Relaxed structures from a DFT study of Ge on C's site at the triple Shockley stacking fault (5,3) on (0001) in SiC (P63mc); 4H polytype

They can include metastable forms, forms that only their symmetry keeps from distorting, and reference structures, such as a clean host or a free molecule. Many lattices were held, and may come from another functional. Learned potentials proposed many of the starting structures, and made any amorphous part.

A periodic cell with the fault and a point defect at one site (143 C, 1 Ge and 144 Si atoms), relaxed in r2SCAN:
288
Lattice="9.2277 -5.3276 0 0 10.6552 0 -1.538 -0.8879 30.1988" pbc="T T T"
Si 4.613 -2.664 0.001
Si 7.689 -2.664 0.001
Si 0 -0.001 0.001
Si 3.076 0 0.001
Si 6.151 -0.001 -0.001
Si 1.538 2.663 0.001
Si 4.613 2.663 0.001
Si 7.689 2.663 0.001
Si -0.001 5.327 0.001
Si 3.075 5.327 -0.001
Si 6.151 5.327 0.001
Si 1.537 7.991 0.001
C 4.613 -2.664 1.89
C 7.689 -2.664 1.891
C -0.001 0 1.891
C 3.076 0 1.891
C 6.151 0 1.887
C 1.538 2.664 1.891
C 4.614 2.664 1.89
C 7.689 2.663 1.891
C -0.001 5.327 1.89
C 3.075 5.327 1.887
C 6.151 5.328 1.891
C 1.537 7.99 1.891
Si 6.15 -3.551 2.513
Si 1.538 -0.889 2.512
Si 4.615 -0.888 2.511
Si 7.688 -0.887 2.511
Si -0.001 1.776 2.512
Si 3.076 1.776 2.513
Si 6.151 1.774 2.511
Si 1.539 4.44 2.511
Si 4.612 4.44 2.511
Si 7.688 4.439 2.512
Si -0.001 7.102 2.513
Si 3.075 7.101 2.511
C 6.149 -3.551 4.396
C 1.539 -0.89 4.395
C 4.616 -0.888 4.394
C 7.686 -0.886 4.394
C -0.002 1.778 4.395
C 3.076 1.776 4.396
C 6.149 1.772 4.394
C 1.539 4.442 4.394
C 4.609 4.44 4.394
C 7.686 4.438 4.395
C -0.002 7.101 4.396
C 3.076 7.099 4.394
Si 7.686 -4.439 5.022
Si 3.083 -1.781 5.017
Si 6.152 -1.776 5.029
Si 1.538 0.888 5.022
Si 4.612 0.886 5.029
Si 7.687 0.888 5.029
Si 6.142 3.546 5.017
Si -0.002 3.561 5.017
Si 3.073 3.551 5.029
Si 1.537 6.216 5.029
Si 4.613 6.213 5.029
Si -0.002 8.876 5.022
C 7.686 -4.439 6.91
C 3.093 -1.787 6.898
C 6.154 -1.777 6.923
C 1.538 0.888 6.91
C 4.61 0.884 6.922
C 7.686 0.891 6.922
C 6.131 3.54 6.898
C -0.002 3.572 6.898
C 3.07 3.551 6.922
C 1.538 6.219 6.922
C 4.614 6.211 6.922
C -0.002 8.877 6.91
Si 6.152 -3.553 7.548
Si 1.561 -0.903 7.504
Si 4.616 -0.892 7.546
Si 7.689 -0.883 7.546
Si -0.002 1.804 7.504
Si 3.073 1.774 7.548
Si 6.145 1.773 7.546
Si 1.535 4.444 7.546
Si 4.608 4.436 7.546
Si 7.663 4.425 7.504
Si -0.002 7.105 7.548
Si 3.079 7.101 7.546
C 6.15 -3.552 9.439
C 1.576 -0.911 9.37
C 4.616 -0.891 9.436
C 7.689 -0.884 9.436
C -0.001 1.821 9.37
C 3.075 1.776 9.439
C 6.146 1.774 9.436
C 1.536 4.444 9.436
C 4.609 4.437 9.436
C 7.648 4.416 9.37
C -0.001 7.103 9.439
C 3.079 7.102 9.436
Si -0.002 -0.001 9.791
Si 4.612 -2.663 10.071
Si 7.684 -2.659 10.064
Si 3.082 0.002 10.064
Si 6.151 0 10.068
Si 1.542 2.669 10.064
Si 4.614 2.664 10.071
Si 7.687 2.657 10.064
Si -0.001 5.326 10.071
Si 3.075 5.327 10.068
Si 6.144 5.329 10.064
Si 1.539 7.984 10.064
C 4.606 -2.66 11.963
C 7.649 -2.599 11.963
Ge 0 0 11.957
C 3.152 0.003 11.963
C 6.152 0 11.959
C 7.654 2.596 11.963
C 1.578 2.729 11.963
C 4.621 2.668 11.963
C -0.001 5.319 11.963
C 3.075 5.328 11.959
C 6.075 5.33 11.963
C 1.573 7.924 11.963
Si 3.075 -1.775 12.596
Si 6.123 -1.745 12.593
Si 7.677 0.848 12.593
Si 4.655 0.897 12.593
Si 0 3.551 12.596
Si 3.104 3.583 12.593
Si 6.152 3.552 12.596
Si 1.55 6.176 12.593
Si 4.573 6.225 12.593
Si 7.468 -4.312 12.687
Si 1.76 1.016 12.687
Si 0 8.623 12.687
C 3.073 -1.774 14.485
C 6.141 -1.771 14.49
C 4.623 0.895 14.49
C 7.692 0.877 14.49
C 0 3.548 14.485
C 3.087 3.556 14.49
C 6.156 3.554 14.485
C 1.537 6.204 14.49
C 4.605 6.223 14.49
C 7.648 -4.415 14.553
C 1.58 0.913 14.553
C 0 8.831 14.553
Si 1.542 -0.89 15.123
Si 4.61 -0.881 15.117
Si 7.686 -0.895 15.117
Si 0 1.781 15.123
Si 6.16 1.777 15.117
Si 1.542 4.432 15.117
Si 4.619 4.447 15.117
Si 7.686 4.438 15.123
Si 3.068 7.104 15.117
Si 6.124 -3.535 15.156
Si 3.105 1.792 15.156
Si 0 7.071 15.156
C 6.137 -3.542 17.03
C 1.54 -0.888 17.01
C 4.612 -0.885 17.005
C 7.69 -0.892 17.005
C 0.001 1.777 17.01
C 3.093 1.786 17.03
C 6.157 1.778 17.005
C 1.54 4.436 17.005
C 4.618 4.443 17.005
C 7.69 4.44 17.01
C 0.001 7.086 17.03
C 3.073 7.105 17.005
Si 4.605 -2.658 17.647
Si 7.688 -2.664 17.641
Si 0.001 0 17.637
Si 3.078 0.003 17.641
Si 6.153 0 17.635
Si 1.542 2.664 17.641
Si 4.625 2.67 17.647
Si 7.693 2.662 17.641
Si 0.001 5.316 17.647
Si 3.077 5.328 17.635
Si 6.152 5.331 17.641
Si 1.537 7.989 17.641
C 4.61 -2.661 19.534
C 7.69 -2.664 19.531
C 0.001 0 19.528
C 3.077 0.001 19.531
C 6.153 0 19.527
C 1.54 2.664 19.531
C 4.62 2.667 19.534
C 7.691 2.663 19.531
C 0.001 5.322 19.534
C 3.077 5.328 19.527
C 6.153 5.328 19.531
C 1.538 7.991 19.531
Si 6.151 -3.551 20.152
Si 1.539 -0.888 20.152
Si 4.614 -0.886 20.154
Si 7.69 -0.89 20.154
Si 0.001 1.776 20.152
Si 3.079 1.777 20.152
Si 6.155 1.776 20.154
Si 1.54 4.438 20.154
Si 4.616 4.441 20.154
Si 7.691 4.44 20.152
Si 0.001 7.101 20.152
Si 3.075 7.103 20.155
C 6.151 -3.552 22.037
C 1.538 -0.889 22.037
C 4.614 -0.888 22.038
C 7.689 -0.889 22.038
C 0 1.775 22.037
C 3.077 1.776 22.037
C 6.153 1.775 22.038
C 1.539 4.439 22.038
C 4.614 4.44 22.038
C 7.69 4.439 22.037
C 0 7.102 22.037
C 3.075 7.102 22.038
Si 7.689 -4.44 22.661
Si 3.076 -1.776 22.661
Si 6.151 -1.777 22.662
Si 1.538 0.887 22.661
Si 4.614 0.888 22.662
Si 7.69 0.887 22.662
Si 0 3.551 22.661
Si 3.076 3.551 22.662
Si 6.152 3.551 22.661
Si 1.538 6.214 22.662
Si 4.613 6.215 22.662
Si 0 8.878 22.661
C 7.689 -4.441 24.545
C 3.075 -1.777 24.545
C 6.151 -1.777 24.546
C 1.538 0.887 24.545
C 4.613 0.887 24.546
C 7.69 0.887 24.546
C 0 3.551 24.545
C 3.076 3.551 24.546
C 6.152 3.551 24.545
C 1.537 6.214 24.546
C 4.614 6.215 24.546
C -0.001 8.878 24.545
Si 4.613 -2.665 25.175
Si 7.689 -2.665 25.175
Si 0 -0.001 25.174
Si 3.076 -0.001 25.175
Si 6.152 -0.001 25.175
Si 1.538 2.663 25.175
Si 4.614 2.663 25.175
Si 7.69 2.663 25.175
Si 0 5.327 25.175
Si 3.076 5.327 25.175
Si 6.152 5.327 25.175
Si 1.538 7.991 25.175
C 4.613 -2.665 27.065
C 7.689 -2.665 27.064
C -0.001 -0.001 27.064
C 3.075 -0.001 27.064
C 6.151 -0.001 27.064
C 1.537 2.663 27.064
C 4.614 2.663 27.064
C 7.689 2.663 27.065
C -0.001 5.327 27.065
C 3.075 5.327 27.064
C 6.151 5.327 27.065
C 1.537 7.991 27.064
Si 7.689 -4.441 27.687
Si 3.075 -1.777 27.686
Si 6.151 -1.777 27.686
Si 1.537 0.887 27.687
Si 4.613 0.887 27.686
Si 7.689 0.887 27.687
Si -0.001 3.551 27.686
Si 3.076 3.551 27.686
Si 6.151 3.551 27.687
Si 1.537 6.215 27.686
Si 4.613 6.215 27.687
Si 0 8.879 27.687
C 7.689 -4.44 29.571
C 3.075 -1.776 29.57
C 6.152 -1.777 29.57
C 1.538 0.887 29.57
C 4.614 0.888 29.57
C 7.689 0.887 29.57
C -0.001 3.551 29.57
C 3.076 3.551 29.57
C 6.151 3.551 29.571
C 1.538 6.215 29.57
C 4.613 6.215 29.57
C 0 8.879 29.571

A periodic cell with the fault and a point defect at one site (143 C, 1 Ge and 144 Si atoms), relaxed in r2SCAN:
288
Lattice="9.2277 -5.3276 0 0 10.6552 0 -1.538 -0.8879 30.1988" pbc="T T T"
Si 7.648 -2.657 0.011
Si 0.003 0.002 0.021
Si 6.151 0.002 0.021
Si 9.202 0.034 0.011
Si 7.733 2.671 0.011
Si 3.077 5.326 0.021
Si 6.179 5.362 0.011
Si 1.523 7.952 0.011
Si 4.631 7.952 0.011
Si 3.077 -0.252 0.101
Si 1.32 2.791 0.101
Si 4.834 2.791 0.101
C 4.617 -2.673 1.911
C 7.681 -2.66 1.911
C 0.009 0.005 1.919
C 6.147 0.005 1.919
C 7.702 2.668 1.911
C -0.006 5.336 1.911
C 3.077 5.321 1.919
C 6.161 5.336 1.911
C 1.537 7.982 1.911
C 3.078 -0.047 1.969
C 1.497 2.689 1.969
C 4.658 2.689 1.969
Si 6.153 -3.551 2.545
Si 7.687 -0.885 2.539
Si 3.078 1.777 2.515
Si 7.695 4.443 2.539
Si 0.002 7.105 2.544
Si 3.077 7.1 2.539
Si 1.531 -0.904 2.564
Si 4.624 -0.904 2.563
Si -0.018 1.778 2.564
Si 6.173 1.778 2.563
Si 1.529 4.457 2.564
Si 4.626 4.457 2.563
C 6.154 -3.551 4.431
C 1.532 -0.893 4.441
C 4.623 -0.893 4.441
C 7.693 -0.887 4.427
C -0.008 1.773 4.441
C 3.078 1.777 4.414
C 6.162 1.774 4.441
C 7.69 4.44 4.427
C 1.538 4.45 4.441
C 4.617 4.45 4.441
C 0.002 7.105 4.431
C 3.078 7.106 4.427
Si 7.687 -4.442 5.067
Si 3.078 -1.776 5.063
Si 6.159 -1.777 5.067
Si 1.539 0.889 5.057
Si 4.616 0.889 5.057
Si 7.696 0.886 5.067
Si 0.001 3.553 5.063
Si 3.078 3.554 5.056
Si 6.154 3.553 5.063
Si 1.54 6.222 5.067
Si 4.615 6.222 5.066
Si -0.004 8.878 5.067
C 1.539 0.889 6.948
C 4.614 0.889 6.948
C 3.077 3.552 6.948
C 7.688 -4.441 6.955
C 3.077 -1.776 6.952
C 6.156 -1.776 6.955
C 7.693 0.886 6.955
C 0.001 3.552 6.952
C 6.153 3.552 6.952
C 1.539 6.219 6.955
C 4.614 6.219 6.955
C -0.002 8.879 6.955
Si 6.152 -3.551 7.578
Si 1.538 -0.887 7.574
Si 4.615 -0.887 7.574
Si 7.692 -0.888 7.578
Si 0.001 1.776 7.574
Si 3.077 1.776 7.572
Si 6.153 1.776 7.573
Si 1.539 4.441 7.573
Si 4.614 4.441 7.573
Si 7.689 4.439 7.578
Si 0.001 7.104 7.578
Si 3.077 7.106 7.578
C 6.152 -3.552 9.461
C 1.538 -0.888 9.458
C 4.614 -0.888 9.458
C 7.691 -0.888 9.461
C 0 1.776 9.458
C 3.076 1.776 9.456
C 6.152 1.776 9.458
C 1.538 4.44 9.458
C 4.614 4.44 9.458
C 7.689 4.44 9.461
C 0 7.104 9.461
C 3.076 7.104 9.461
Si 4.614 -2.664 10.084
Si 7.69 -2.664 10.085
Si 0 0 10.084
Si 3.076 0.001 10.082
Si 6.152 0 10.084
Si 1.539 2.664 10.082
Si 4.614 2.664 10.082
Si 7.69 2.664 10.085
Si 0.001 5.328 10.084
Si 3.076 5.328 10.083
Si 6.152 5.328 10.085
Si 1.538 7.992 10.085
C 4.614 -2.664 11.969
C 7.69 -2.664 11.969
C 0 0 11.968
C 3.076 0 11.967
C 6.152 0 11.968
C 1.538 2.664 11.967
C 4.614 2.664 11.967
C 7.69 2.664 11.969
C 0 5.328 11.969
C 3.076 5.328 11.968
C 6.152 5.328 11.969
C 1.538 7.992 11.969
Si 7.69 -4.439 12.593
Si 3.076 -1.776 12.592
Si 6.152 -1.776 12.593
Si 1.538 0.888 12.592
Si 4.614 0.888 12.592
Si 7.69 0.888 12.593
Si 0 3.552 12.592
Si 3.076 3.552 12.592
Si 6.152 3.552 12.592
Si 1.538 6.216 12.593
Si 4.614 6.215 12.593
Si 0 8.88 12.593
C 7.69 -4.44 14.477
C 3.076 -1.776 14.477
C 6.152 -1.776 14.477
C 1.538 0.888 14.477
C 4.614 0.888 14.477
C 7.69 0.888 14.477
C 0 3.552 14.477
C 3.076 3.552 14.477
C 6.152 3.552 14.477
C 1.538 6.216 14.477
C 4.614 6.216 14.477
C 0 8.88 14.477
Si 6.152 -3.552 15.101
Si 1.538 -0.888 15.101
Si 4.614 -0.888 15.101
Si 7.69 -0.888 15.101
Si 0 1.776 15.101
Si 3.076 1.776 15.101
Si 6.152 1.776 15.1
Si 1.538 4.44 15.101
Si 4.614 4.439 15.1
Si 7.69 4.44 15.101
Si 0 7.104 15.101
Si 3.076 7.104 15.101
C 6.152 -3.552 16.985
C 1.538 -0.888 16.985
C 4.614 -0.888 16.984
C 7.689 -0.888 16.985
C 0 1.776 16.985
C 3.076 1.776 16.985
C 6.152 1.776 16.984
C 1.538 4.44 16.984
C 4.614 4.44 16.984
C 7.69 4.44 16.985
C 0 7.104 16.985
C 3.076 7.103 16.984
Si 4.613 -2.664 17.613
Si 7.689 -2.663 17.614
Si 0 0 17.614
Si 3.076 0 17.614
Si 6.151 0.001 17.613
Si 1.538 2.664 17.614
Si 4.614 2.664 17.613
Si 7.69 2.664 17.613
Si 0 5.327 17.613
Si 3.076 5.327 17.613
Si 6.152 5.328 17.613
Si 1.538 7.991 17.614
C 4.612 -2.664 19.502
C 7.688 -2.664 19.503
C 0 0 19.503
C 3.075 0 19.503
C 6.15 0.001 19.502
C 1.537 2.663 19.503
C 4.614 2.664 19.503
C 7.691 2.664 19.502
C -0.001 5.326 19.502
C 3.076 5.326 19.502
C 6.152 5.328 19.502
C 1.537 7.99 19.503
Si 6.149 -3.551 20.125
Si 1.537 -0.889 20.125
Si 4.613 -0.888 20.125
Si 7.687 -0.887 20.125
Si -0.001 1.776 20.125
Si 3.076 1.776 20.125
Si 6.153 1.777 20.125
Si 1.537 4.439 20.125
Si 4.615 4.44 20.125
Si 7.689 4.439 20.126
Si 0 7.101 20.125
Si 3.075 7.101 20.125
C 6.147 -3.55 22.008
C 1.537 -0.89 22.009
C 4.612 -0.888 22.01
C 7.684 -0.887 22.008
C -0.003 1.776 22.009
C 3.076 1.776 22.009
C 6.155 1.778 22.008
C 1.537 4.438 22.01
C 4.617 4.441 22.008
C 7.689 4.439 22.01
C -0.001 7.098 22.008
C 3.074 7.098 22.008
Si 7.683 -4.437 22.629
Si 3.075 -1.783 22.629
Si 6.149 -1.776 22.638
Si 1.537 0.887 22.632
Si 4.619 0.891 22.629
Si 7.689 0.887 22.638
Si -0.007 3.554 22.629
Si 3.081 3.554 22.629
Si 6.152 3.552 22.638
Si 1.537 6.213 22.638
Si 4.613 6.215 22.638
Si -0.001 8.872 22.629
C 7.677 -4.435 24.509
C 3.077 -1.789 24.509
C 6.151 -1.776 24.526
C 1.537 0.888 24.522
C 4.626 0.893 24.508
C 7.689 0.888 24.525
C -0.011 3.559 24.509
C 3.086 3.559 24.508
C 6.152 3.552 24.526
C 1.538 6.214 24.526
C 4.613 6.215 24.525
C -0.002 8.866 24.509
Si -0.027 -0.016 25.114
Si 3.103 -0.016 25.114
Si 1.538 2.695 25.114
Si 4.616 -2.666 25.158
Si 7.689 -2.664 25.155
Si 6.154 -0.001 25.158
Si 4.614 2.664 25.154
Si 7.688 2.661 25.158
Si -0.001 5.33 25.158
Si 3.077 5.33 25.158
Si 6.149 5.327 25.158
Si 1.538 7.99 25.155
C -0.04 -0.023 26.985
C 3.117 -0.023 26.985
C 1.538 2.711 26.985
C 4.617 -2.666 27.053
C 7.689 -2.663 27.054
C 6.156 -0.001 27.053
C 4.615 2.664 27.054
C 7.688 2.661 27.053
C -0.001 5.331 27.053
C 3.077 5.331 27.053
C 6.148 5.327 27.053
C 1.538 7.991 27.054
Si 1.538 0.888 27.388
Si 7.683 -4.438 27.679
Si 3.078 -1.782 27.679
Si 6.15 -1.774 27.686
Si 4.621 0.89 27.679
Si 7.69 0.888 27.682
Si -0.004 3.557 27.679
Si 3.081 3.557 27.679
Si 6.154 3.553 27.686
Si 1.538 6.213 27.686
Si 4.614 6.216 27.682
Si -0.002 8.873 27.679
C 7.614 -4.437 29.577
C 3.113 -1.843 29.577
C 6.145 -1.771 29.579
Ge 1.539 0.889 29.551
C 4.691 0.891 29.576
C 7.691 0.889 29.569
C -0.039 3.617 29.577
C 3.117 3.617 29.576
C 6.16 3.557 29.578
C 1.539 6.207 29.579
C 4.615 6.216 29.569
C -0.035 8.813 29.577

A periodic cell with the fault and a point defect at one site (143 C, 1 Ge and 144 Si atoms), relaxed in r2SCAN:
288
Lattice="9.2277 -5.3276 0 0 10.6552 0 -1.538 -0.8879 30.1988" pbc="T T T"
Si 4.621 -2.665 0.005
Si 6.153 0.002 0
Si 4.609 2.662 0.005
Si 0.001 5.336 0.005
Si 3.077 5.329 0
C 4.626 -2.669 1.902
C 7.661 -2.592 1.901
Ge 0.001 0.001 1.899
C 3.152 -0.008 1.901
C 6.152 0.001 1.897
C 7.644 2.604 1.901
C 1.568 2.735 1.901
C 4.603 2.659 1.902
C 0.001 5.342 1.902
C 3.076 5.329 1.897
C 6.076 5.32 1.901
C 1.585 7.932 1.901
Si 6.159 -3.554 2.529
Si 4.657 -0.898 2.53
Si 7.68 -0.844 2.531
Si 6.121 1.747 2.53
Si 3.07 1.774 2.529
Si 4.572 4.429 2.53
Si 1.549 4.484 2.53
Si 0.001 7.112 2.529
Si 3.108 7.075 2.531
Si 1.76 -1.015 2.628
Si 0.001 2.033 2.628
Si 7.468 4.313 2.628
C 6.157 -3.553 4.42
C 4.624 -0.895 4.425
C 7.692 -0.874 4.425
C 3.072 1.774 4.42
C 6.14 1.772 4.425
C 4.604 4.433 4.425
C 1.536 4.453 4.425
C 0.001 7.109 4.42
C 3.088 7.1 4.425
C 1.581 -0.911 4.49
C 0.001 1.825 4.49
C 7.648 4.416 4.49
Si 7.686 -4.436 5.064
Si 3.106 -1.792 5.097
Si 6.162 -1.775 5.058
Si 1.543 0.891 5.064
Si 4.61 0.88 5.058
Si 7.685 0.897 5.058
Si 6.122 3.535 5.098
Si 0 3.587 5.097
Si 3.067 3.553 5.058
Si 1.543 6.224 5.058
Si 4.619 6.208 5.058
Si 0 8.875 5.064
C 7.69 -4.44 6.955
C 3.092 -1.785 6.976
C 6.158 -1.777 6.952
C 1.538 0.888 6.955
C 4.61 0.883 6.952
C 7.687 0.893 6.952
C 6.136 3.542 6.976
C 0 3.57 6.976
C 3.07 3.551 6.952
C 1.54 6.221 6.952
C 4.617 6.21 6.952
C 0 8.879 6.955
Si 6.153 -3.553 7.577
Si 1.541 -0.89 7.578
Si 4.621 -0.89 7.585
Si 7.688 -0.88 7.585
Si 0 1.78 7.578
Si 3.074 1.775 7.577
Si 6.146 1.77 7.585
Si 1.539 4.447 7.585
Si 4.606 4.437 7.585
Si 7.686 4.437 7.578
Si 0 7.105 7.577
Si 3.081 7.098 7.585
C 6.151 -3.553 9.462
C 1.538 -0.889 9.462
C 4.617 -0.888 9.468
C 7.687 -0.886 9.468
C 0 1.776 9.462
C 3.076 1.775 9.462
C 6.15 1.772 9.468
C 1.54 4.441 9.468
C 4.61 4.439 9.468
C 7.688 4.438 9.462
C 0 7.102 9.462
C 3.076 7.099 9.468
Si 4.614 -2.665 10.09
Si 7.689 -2.664 10.088
Si 0 -0.001 10.087
Si 3.076 -0.001 10.088
Si 6.151 -0.001 10.096
Si 1.538 2.663 10.088
Si 4.613 2.662 10.09
Si 7.689 2.662 10.088
Si 0 5.328 10.09
Si 3.075 5.327 10.096
Si 6.151 5.327 10.088
Si 1.538 7.99 10.088
C 4.614 -2.665 11.975
C 7.69 -2.665 11.973
C 0 -0.001 11.972
C 3.076 -0.001 11.973
C 6.152 -0.001 11.978
C 1.538 2.663 11.973
C 4.614 2.663 11.975
C 7.69 2.663 11.973
C 0 5.327 11.975
C 3.076 5.327 11.978
C 6.152 5.327 11.973
C 1.538 7.99 11.973
Si 7.69 -4.441 12.597
Si 3.076 -1.777 12.598
Si 6.152 -1.777 12.6
Si 1.538 0.887 12.597
Si 4.614 0.887 12.6
Si 7.69 0.887 12.6
Si 0 3.551 12.598
Si 3.076 3.551 12.6
Si 6.152 3.551 12.598
Si 1.538 6.215 12.6
Si 4.614 6.215 12.6
Si 0 8.879 12.597
C 7.69 -4.44 14.482
C 3.077 -1.777 14.483
C 6.153 -1.777 14.484
C 1.539 0.887 14.482
C 4.614 0.887 14.484
C 7.691 0.887 14.484
C 0.001 3.551 14.483
C 3.076 3.551 14.484
C 6.153 3.551 14.483
C 1.538 6.215 14.484
C 4.615 6.215 14.484
C 0.001 8.879 14.482
Si 6.153 -3.553 15.108
Si 1.538 -0.889 15.106
Si 4.614 -0.889 15.107
Si 7.69 -0.889 15.107
Si 0.001 1.775 15.106
Si 3.076 1.775 15.107
Si 6.152 1.775 15.107
Si 1.538 4.439 15.107
Si 4.615 4.439 15.107
Si 7.69 4.439 15.107
Si 0.001 7.103 15.107
Si 3.076 7.103 15.107
C 6.153 -3.552 16.991
C 1.539 -0.888 16.99
C 4.615 -0.888 16.991
C 7.691 -0.888 16.991
C 0.001 1.775 16.99
C 3.077 1.776 16.991
C 6.153 1.776 16.991
C 1.539 4.439 16.991
C 4.615 4.439 16.991
C 7.691 4.439 16.991
C 0.001 7.104 16.991
C 3.077 7.103 16.991
Si 4.615 -2.664 17.619
Si 7.691 -2.664 17.62
Si 0.001 0 17.62
Si 3.077 0 17.619
Si 6.153 0 17.619
Si 1.539 2.663 17.619
Si 4.615 2.663 17.62
Si 7.691 2.664 17.62
Si 0.001 5.327 17.619
Si 3.077 5.327 17.619
Si 6.153 5.327 17.62
Si 1.539 7.991 17.62
C 4.614 -2.664 19.508
C 7.69 -2.664 19.509
C 0.001 0 19.509
C 3.076 0 19.508
C 6.153 0 19.508
C 1.539 2.664 19.508
C 4.615 2.664 19.509
C 7.69 2.664 19.509
C 0 5.328 19.508
C 3.077 5.328 19.508
C 6.152 5.327 19.509
C 1.538 7.992 19.509
Si 6.152 -3.552 20.132
Si 1.539 -0.888 20.132
Si 4.614 -0.888 20.13
Si 7.69 -0.888 20.131
Si 0.001 1.776 20.132
Si 3.077 1.776 20.131
Si 6.152 1.775 20.132
Si 1.538 4.44 20.13
Si 4.614 4.44 20.132
Si 7.69 4.44 20.132
Si 0 7.103 20.132
Si 3.076 7.103 20.131
C 6.151 -3.551 22.015
C 1.539 -0.887 22.015
C 4.614 -0.888 22.012
C 7.69 -0.888 22.015
C 0.001 1.776 22.016
C 3.077 1.776 22.015
C 6.152 1.775 22.016
C 1.538 4.44 22.012
C 4.613 4.44 22.016
C 7.69 4.44 22.016
C 0 7.103 22.015
C 3.075 7.104 22.015
Si 7.69 -4.439 22.639
Si 3.078 -1.775 22.639
Si 6.15 -1.775 22.639
Si 1.539 0.889 22.64
Si 4.614 0.886 22.639
Si 7.69 0.887 22.64
Si 0.002 3.553 22.639
Si 3.074 3.553 22.639
Si 6.151 3.551 22.639
Si 1.538 6.214 22.639
Si 4.613 6.217 22.64
Si 0.001 8.879 22.639
C 7.69 -4.436 24.522
C 3.08 -1.774 24.522
C 6.15 -1.772 24.522
C 1.54 0.89 24.524
C 4.613 0.885 24.522
C 7.69 0.887 24.524
C 0.003 3.556 24.522
C 3.072 3.553 24.522
C 6.149 3.551 24.522
C 1.54 6.212 24.522
C 4.612 6.217 24.524
C 0.003 8.879 24.522
Si 7.69 -2.653 25.144
Si 0.003 0.002 25.148
Si 4.606 2.66 25.144
Si 7.69 2.662 25.148
Si 6.15 5.33 25.148
Si 1.547 7.987 25.144
Si 4.616 -2.663 25.157
Si 3.075 -0.001 25.158
Si 6.152 0.003 25.158
Si 1.537 2.665 25.158
Si 0.001 5.33 25.157
Si 3.078 5.327 25.158
C 7.691 -2.64 27.025
C 0.002 0.002 27.036
C 4.596 2.654 27.025
C 7.691 2.664 27.036
C 6.151 5.33 27.036
C 1.558 7.982 27.025
C 4.62 -2.663 27.052
C 3.073 -0.002 27.052
C 6.151 0.007 27.052
C 1.533 2.664 27.052
C 0.002 5.334 27.052
C 3.08 5.325 27.052
Si 7.691 -4.41 27.629
Si 6.129 3.539 27.629
Si 0.025 8.867 27.628
Si 3.081 -1.779 27.674
Si 6.155 -1.768 27.674
Si 1.534 0.887 27.678
Si 4.608 0.888 27.674
Si 7.691 0.894 27.678
Si 3.072 3.549 27.674
Si -0.001 3.56 27.674
Si 1.545 6.216 27.674
Si 4.619 6.215 27.678
C 7.691 -4.393 29.491
C 6.114 3.531 29.492
C 0.039 8.859 29.491
C 3.083 -1.78 29.563
C 6.155 -1.766 29.563
C 1.532 0.886 29.573
C 4.606 0.888 29.563
C 7.691 0.898 29.573
C 3.071 3.547 29.563
C -0.002 3.562 29.563
C 1.547 6.216 29.563
C 4.622 6.213 29.573
Si 7.691 4.442 29.922
Si 6.158 -3.54 30.196
Si 1.544 -0.896 30.196
Si -0.005 1.787 30.196
Si 6.141 1.778 30.196
Si 4.609 4.432 30.196
Si 0.012 7.105 30.196
